Relaxed surfaces of MgHfZr4N6 (P-3m1)

Miller indices refer to the conventional cell with roughly a = 3.2 Å, c = 15.8 Å. A slab's termination, or an adsorbate's site, needn't be the most stable one. Unless it was free, the lattice is the bulk crystal's, which may come from another functional.

A (10-14) slab (5 Hf, 5 Mg, 30 N and 20 Zr atoms), relaxed in r2SCAN:
60
Lattice="3.2223 0 0 0 19.2876 0 0 0 24.1829" pbc="T T F"
N 0 3.167 7.423
N 0 6.469 7.522
N 0 9.572 7.457
N 0 12.869 7.528
N 0 0.025 7.596
Zr 1.611 1.578 7.614
N 0 15.984 7.558
Mg 1.611 17.585 7.638
Zr 1.611 4.785 7.66
Hf 1.611 8.025 7.662
Zr 1.611 11.227 7.657
Zr 1.611 14.546 7.65
N 1.611 14.434 9.747
N 1.611 1.529 9.768
Zr 0 3.2 9.796
Hf 0 6.39 9.833
N 1.611 7.979 9.771
Zr 0 9.68 9.846
N 1.611 11.29 9.82
Zr 0 19.172 9.782
N 1.611 4.853 9.863
Zr 0 12.851 9.854
Mg 0 16.037 9.857
N 1.611 17.668 9.85
N 0 19.218 12.025
Zr 1.611 1.574 12.079
N 0 3.225 12.117
Hf 1.611 4.799 12.091
N 0 6.372 12.066
Zr 1.611 8.023 12.104
Zr 1.611 11.288 12.076
N 0 12.849 12.092
Mg 1.611 14.443 12.091
N 0 16.036 12.091
Zr 1.611 17.597 12.107
N 0 9.667 12.158
Hf 0 3.208 14.349
N 1.611 4.744 14.32
N 1.611 11.217 14.332
Mg 0 12.848 14.326
Zr 0 16.034 14.329
Zr 0 19.206 14.337
N 1.611 1.619 14.412
Zr 0 6.397 14.387
N 1.611 8.069 14.415
Zr 0 9.713 14.401
N 1.611 14.452 14.436
N 1.611 17.596 14.363
Hf 1.611 1.573 16.521
Zr 1.611 4.812 16.523
Mg 1.611 11.3 16.545
Zr 1.611 14.339 16.533
Zr 1.611 17.659 16.526
Zr 1.611 8.019 16.569
N 0 9.573 16.587
N 0 12.901 16.625
N 0 0.026 16.726
N 0 3.129 16.661
N 0 16.016 16.655
N 0 6.431 16.76

A (10-13) slab (5 Hf, 5 Mg, 30 N and 20 Zr atoms), relaxed in r2SCAN with the first 22 atoms held:
60
Lattice="3.2223 0 0 1.6111 17.8185 0 0 0 27.0835" pbc="T T F"
N 1.611 12.272 11.39
Zr 3.222 10.756 11.637
N 1.611 9.164 11.843
Zr 3.222 7.532 12.029
N 1.611 5.861 12.193
Hf 3.222 4.32 12.427
N 1.611 2.779 12.66
Zr 3.222 1.109 12.825
N 3.222 17.296 13.01
Zr 1.611 15.703 13.216
N 3.222 14.188 13.464
Mg 1.611 12.574 13.659
N 3.222 10.961 13.854
Zr 1.611 9.445 14.101
N 3.222 7.853 14.307
Zr 1.611 6.221 14.492
N 3.222 4.55 14.657
Hf 1.611 3.009 14.89
N 3.222 1.468 15.124
Zr 3.222 17.616 15.288
N 1.611 15.984 15.474
Zr 3.222 14.392 15.68
N 1.611 5.318 7.689
Hf 3.222 6.783 7.659
N 1.611 2.079 8.042
Zr 3.222 3.707 8.063
Zr 3.222 0.524 8.395
N 3.222 16.823 8.571
Mg 1.611 15.147 8.845
N 3.222 13.571 8.991
Zr 1.611 12.159 9.259
N 3.222 10.53 9.38
Zr 1.611 8.915 9.524
N 3.222 7.191 9.744
Hf 1.611 5.652 9.988
N 3.222 4.069 10.225
Zr 1.611 2.411 10.393
N 3.222 0.779 10.523
Zr 3.222 17.001 10.771
N 1.611 15.488 11.025
Mg 3.222 13.899 11.238
N 1.611 12.866 15.966
Mg 3.222 11.257 16.094
N 1.611 9.684 16.288
Zr 3.222 8.153 16.543
N 1.611 6.586 16.8
Zr 3.222 4.973 16.892
N 1.611 3.254 17.164
Hf 3.222 1.588 17.527
N 1.611 0.092 17.586
Zr 1.611 16.269 17.637
N 3.222 14.671 17.972
Zr 1.611 13.025 18.082
N 3.222 11.616 18.351
Mg 1.611 10.036 18.471
N 3.222 8.381 18.754
Zr 1.611 6.879 18.909
N 3.222 5.324 19.231
Zr 1.611 3.621 19.305
N 3.222 2.341 19.435
